Relaxed structures from a DFT study of CH3CCHC(CH3)O adsorbed on Al/Ni-terminated NiAl(110)

They can include metastable forms and reference structures, such as a clean host or a free molecule. Learned potentials proposed many of the starting structures, and made any amorphous part.

A slab (Al32C5H7Ni32O), relaxed in rev-vdW-DF2 with the first 32 atoms held:
77
Lattice="9.9787 0 0 -3.3262 9.408 0 0 0 22.5" pbc="T T F"
Ni 0 0 6
Al 2.495 0 6
Ni 4.989 0 6
Al 7.484 0 6
Al -0.832 2.352 6
Ni 1.663 2.352 6
Al 4.158 2.352 6
Ni 6.652 2.352 6
Ni -1.663 4.704 6
Al 0.832 4.704 6
Ni 3.326 4.704 6
Al 5.821 4.704 6
Al -2.495 7.056 6
Ni 0 7.056 6
Al 2.495 7.056 6
Ni 4.989 7.056 6
Al 0.832 1.176 8.037
Ni 3.326 1.176 8.037
Al 5.821 1.176 8.037
Ni 8.316 1.176 8.037
Ni 0 3.528 8.037
Al 2.495 3.528 8.037
Ni 4.989 3.528 8.037
Al 7.484 3.528 8.037
Al -0.832 5.88 8.037
Ni 1.663 5.88 8.037
Al 4.158 5.88 8.037
Ni 6.653 5.88 8.037
Ni -1.663 8.232 8.037
Al 0.832 8.232 8.037
Ni 3.326 8.232 8.037
Al 5.821 8.232 8.037
Ni 5.003 0.013 10.045
Ni 6.634 2.365 10.029
Al 9.146 2.353 10.029
Al 0.82 4.702 10.033
Ni 8.296 4.703 10.021
Ni 0.002 7.048 10.007
Al 7.479 7.045 10.021
Al 2.508 7.059 10.015
Ni 5.003 7.061 10.013
Al 4.183 9.403 10.03
Ni 0.037 0.02 10.071
Al 2.518 0.019 10.103
Al 4.137 2.337 10.09
Ni 3.299 4.669 10.066
Al 5.803 4.693 10.076
Ni 1.68 2.351 10.193
Ni 8.346 1.174 11.949
Ni -0.058 3.544 11.927
Ni 1.672 5.916 11.917
Ni -1.688 8.143 11.923
Ni 6.671 5.898 11.968
Ni 3.363 8.211 11.951
Ni 3.553 1.02 12.127
Al 5.951 1.123 12.115
Ni 5.002 3.426 12.063
Al 4.183 5.894 12.073
Al 0.864 8.155 12.104
Al 7.477 3.526 12.161
Al -0.822 5.862 12.155
Al 5.827 8.224 12.165
Al 0.795 1.184 12.286
Al 2.384 3.647 12.289
C 3.722 3.219 13.689
O 1.379 1.349 13.986
C 3.755 1.805 14.086
C 2.639 0.949 14.229
H 4.161 5.197 14.555
H 4.637 1.466 14.657
H -1.212 8.308 14.684
C 4.178 4.126 14.823
C -0.584 9.12 15.082
H 5.203 3.892 15.163
H 0.452 8.766 15.183
H 3.501 3.995 15.689
H -0.972 9.375 16.084

A slab (Al32C5H7Ni32O), relaxed in rev-vdW-DF2 with the first 32 atoms held:
77
Lattice="9.9787 0 0 -3.3262 9.408 0 0 0 22.5" pbc="T T F"
Ni 0 0 6
Al 2.495 0 6
Ni 4.989 0 6
Al 7.484 0 6
Al -0.832 2.352 6
Ni 1.663 2.352 6
Al 4.158 2.352 6
Ni 6.652 2.352 6
Ni -1.663 4.704 6
Al 0.832 4.704 6
Ni 3.326 4.704 6
Al 5.821 4.704 6
Al -2.495 7.056 6
Ni 0 7.056 6
Al 2.495 7.056 6
Ni 4.989 7.056 6
Al 0.832 1.176 8.037
Ni 3.326 1.176 8.037
Al 5.821 1.176 8.037
Ni 8.316 1.176 8.037
Ni 0 3.528 8.037
Al 2.495 3.528 8.037
Ni 4.989 3.528 8.037
Al 7.484 3.528 8.037
Al -0.832 5.88 8.037
Ni 1.663 5.88 8.037
Al 4.158 5.88 8.037
Ni 6.653 5.88 8.037
Ni -1.663 8.232 8.037
Al 0.832 8.232 8.037
Ni 3.326 8.232 8.037
Al 5.821 8.232 8.037
Al 2.504 0.003 10.037
Ni 4.99 0.031 10.036
Al 4.151 2.347 10.033
Al -0.823 2.351 10.032
Ni 1.663 2.364 10.019
Al 0.805 4.718 10.035
Ni 3.308 4.73 10.038
Ni -0.003 7.07 10.036
Ni -3.282 9.399 9.992
Al 4.167 9.405 10.001
Ni 6.651 2.355 10.095
Al 5.807 4.707 10.096
Ni 8.26 4.691 10.11
Ni 4.967 7.013 10.093
Al 7.474 7.028 10.093
Al 2.483 7.075 10.057
Ni 8.404 1.081 11.877
Ni 3.323 8.327 11.928
Ni 3.317 1.162 11.959
Ni 0.002 3.526 11.963
Ni 4.728 3.615 11.952
Ni 1.61 5.908 11.962
Ni -1.62 8.268 11.97
Al 2.403 3.553 12.147
Ni 6.686 5.806 12.149
Al 5.863 8.216 12.065
Al 0.851 1.177 12.171
Al 7.579 3.44 12.223
Al -0.822 5.899 12.161
Al 0.852 8.266 12.184
Al 5.855 1.238 12.25
Al 4.028 5.979 12.372
O 6.511 2.553 13.53
C 5.458 3.56 13.772
C 5.432 6.094 13.824
C 6.128 4.88 14.011
H 5.361 8.194 14.507
H 4.146 2.133 14.751
H 6.93 4.842 14.777
C 5.673 7.188 14.843
C 4.608 3.112 14.947
H 3.806 3.842 15.136
H 6.729 7.244 15.161
H 5.061 6.973 15.738
H 5.234 3.034 15.856

A slab (Al32C5H7Ni32O), relaxed in rev-vdW-DF2 with the first 32 atoms held:
77
Lattice="9.9787 0 0 -3.3262 9.408 0 0 0 22.5" pbc="T T F"
Ni 0 0 6
Al 2.495 0 6
Ni 4.989 0 6
Al 7.484 0 6
Al -0.832 2.352 6
Ni 1.663 2.352 6
Al 4.158 2.352 6
Ni 6.652 2.352 6
Ni -1.663 4.704 6
Al 0.832 4.704 6
Ni 3.326 4.704 6
Al 5.821 4.704 6
Al -2.495 7.056 6
Ni 0 7.056 6
Al 2.495 7.056 6
Ni 4.989 7.056 6
Al 0.832 1.176 8.037
Ni 3.326 1.176 8.037
Al 5.821 1.176 8.037
Ni 8.316 1.176 8.037
Ni 0 3.528 8.037
Al 2.495 3.528 8.037
Ni 4.989 3.528 8.037
Al 7.484 3.528 8.037
Al -0.832 5.88 8.037
Ni 1.663 5.88 8.037
Al 4.158 5.88 8.037
Ni 6.653 5.88 8.037
Ni -1.663 8.232 8.037
Al 0.832 8.232 8.037
Ni 3.326 8.232 8.037
Al 5.821 8.232 8.037
Ni 4.968 0.02 10.013
Al 7.479 0.002 10.023
Al -0.807 2.325 10.036
Ni 1.673 2.338 10.027
Ni 6.636 2.375 10.042
Ni -1.65 4.686 10.046
Al 0.855 4.697 10.026
Ni 0.003 7.056 10.015
Al 2.488 7.061 10.016
Al -0.838 9.405 10.04
Ni 6.643 9.363 10.049
Al 4.164 2.375 10.068
Al 5.835 4.732 10.099
Ni 3.367 4.751 10.067
Al 7.464 7.014 10.097
Ni 4.966 7.026 10.162
Ni 1.688 5.906 11.933
Ni 3.23 8.28 11.885
Ni 8.331 1.127 11.955
Ni 3.31 1.158 11.965
Ni 0.074 3.496 11.956
Ni 5.089 3.507 12.049
Ni -1.639 8.235 11.953
Al 5.823 1.17 12.147
Al 7.619 3.406 12.104
Al 2.53 3.535 12.069
Ni 6.939 5.697 12.141
Al -0.698 5.861 12.121
Al 0.844 1.153 12.172
Al 0.822 8.239 12.162
Al 5.807 8.253 12.197
Al 3.988 6.069 12.642
C 4.671 4.512 13.731
O 5.359 7.164 13.657
C 6.042 4.911 14.03
C 6.427 6.288 13.988
H 2.973 3.426 14.613
H 6.68 4.256 14.647
H -2.15 7.803 14.66
C 4.003 3.741 14.858
C 7.393 6.851 14.996
H 4.559 2.824 15.124
H -1.764 6.144 15.181
H 3.939 4.373 15.763
H 6.857 7.028 15.946

A slab (Al32C5H7Ni32O), relaxed in rev-vdW-DF2 with the first 32 atoms held:
77
Lattice="9.9787 0 0 -3.3262 9.408 0 0 0 22.5" pbc="T T F"
Ni 0 0 6
Al 2.495 0 6
Ni 4.989 0 6
Al 7.484 0 6
Al -0.832 2.352 6
Ni 1.663 2.352 6
Al 4.158 2.352 6
Ni 6.652 2.352 6
Ni -1.663 4.704 6
Al 0.832 4.704 6
Ni 3.326 4.704 6
Al 5.821 4.704 6
Al -2.495 7.056 6
Ni 0 7.056 6
Al 2.495 7.056 6
Ni 4.989 7.056 6
Al 0.832 1.176 8.037
Ni 3.326 1.176 8.037
Al 5.821 1.176 8.037
Ni 8.316 1.176 8.037
Ni 0 3.528 8.037
Al 2.495 3.528 8.037
Ni 4.989 3.528 8.037
Al 7.484 3.528 8.037
Al -0.832 5.88 8.037
Ni 1.663 5.88 8.037
Al 4.158 5.88 8.037
Ni 6.653 5.88 8.037
Ni -1.663 8.232 8.037
Al 0.832 8.232 8.037
Ni 3.326 8.232 8.037
Al 5.821 8.232 8.037
Ni 1.682 2.349 10.008
Al 4.159 2.34 10.036
Ni 6.644 2.338 10.007
Al -0.826 2.361 10.01
Ni 3.339 4.699 10.017
Al 2.507 7.056 10.02
Ni 1.659 9.393 10.032
Al 0.849 4.704 10.055
Al 5.838 4.704 10.055
Ni -1.629 4.754 10.135
Ni -0.01 7.049 10.059
Al 7.48 7.044 10.09
Ni 5.036 7.076 10.114
Al -0.84 9.391 10.08
Al 4.15 9.405 10.051
Ni 6.634 9.386 10.06
Ni 8.333 1.225 11.928
Ni 0.015 3.499 11.938
Ni 1.727 5.897 11.945
Ni 3.346 1.201 11.972
Ni 4.969 3.484 11.954
Ni 3.295 8.2 11.965
Al 0.86 1.197 12.078
Al 7.476 3.47 12.079
Ni 6.686 5.769 12.066
Al 4.169 5.854 12.115
Ni -1.659 8.102 12.063
Al 0.83 8.241 12.149
Al 5.834 1.159 12.156
Al 2.498 3.535 12.165
Al 5.732 8.348 12.264
Al -0.679 5.856 12.415
C 7.085 7.836 13.649
C 6.741 6.443 14.071
O -1.002 5.592 14.206
C 7.696 5.492 14.494
H 1.006 0.341 14.584
H 5.762 6.304 14.556
C -2.439 8.681 14.836
H 7.799 3.417 15.061
H -1.472 8.332 15.24
C 7.324 4.354 15.395
H 6.236 4.219 15.463
H 6.795 8.611 15.652
H 7.724 4.569 16.4

A slab (Al32C5H7Ni32O), relaxed in rev-vdW-DF2 with the first 32 atoms held:
77
Lattice="9.9787 0 0 -3.3262 9.408 0 0 0 22.5" pbc="T T F"
Ni 0 0 6
Al 2.495 0 6
Ni 4.989 0 6
Al 7.484 0 6
Al -0.832 2.352 6
Ni 1.663 2.352 6
Al 4.158 2.352 6
Ni 6.652 2.352 6
Ni -1.663 4.704 6
Al 0.832 4.704 6
Ni 3.326 4.704 6
Al 5.821 4.704 6
Al -2.495 7.056 6
Ni 0 7.056 6
Al 2.495 7.056 6
Ni 4.989 7.056 6
Al 0.832 1.176 8.037
Ni 3.326 1.176 8.037
Al 5.821 1.176 8.037
Ni 8.316 1.176 8.037
Ni 0 3.528 8.037
Al 2.495 3.528 8.037
Ni 4.989 3.528 8.037
Al 7.484 3.528 8.037
Al -0.832 5.88 8.037
Ni 1.663 5.88 8.037
Al 4.158 5.88 8.037
Ni 6.653 5.88 8.037
Ni -1.663 8.232 8.037
Al 0.832 8.232 8.037
Ni 3.326 8.232 8.037
Al 5.821 8.232 8.037
Al 2.503 0.005 10.039
Ni 5 0.003 10.033
Al 4.141 2.336 10.007
Ni 1.631 2.372 10.047
Ni 3.302 4.704 10.012
Al -2.492 7.064 10.011
Ni 0.008 7.068 10.006
Al 2.492 7.057 10.042
Ni 4.973 7.071 10.012
Ni -0.003 0.032 10.056
Al 7.491 0.031 10.105
Ni 6.664 2.361 10.079
Al 9.14 2.368 10.094
Al 0.799 4.692 10.096
Al 5.797 4.715 10.063
Ni 8.278 4.659 10.139
Ni 4.884 3.471 11.913
Ni 6.66 5.971 11.925
Ni -1.679 8.231 11.945
Ni 3.351 1.183 11.963
Ni 1.687 5.908 11.971
Ni 3.294 8.192 11.981
Al 0.913 1.151 12.094
Al 2.504 3.546 12.135
Al -0.804 5.925 12.074
Al 4.167 5.869 12.144
Al 5.777 8.243 12.094
Al 5.824 1.15 12.162
Ni 8.333 1.329 12.161
Ni 0.056 3.497 12.212
Al 0.815 8.238 12.168
Al 7.289 3.557 12.274
C -0.498 1.967 13.635
O 7.314 4.028 14.055
C -0.405 3.298 14.257
H -2.996 9.375 14.271
C 8.496 4.143 14.592
C 0.084 0.966 14.669
H 0.471 3.458 14.902
H 0.985 1.361 15.174
H -1.625 6.194 15.162
H 9.284 0.819 15.438
C -1.339 5.227 15.612
H -0.32 5.294 16.011
H 7.931 5.043 16.435
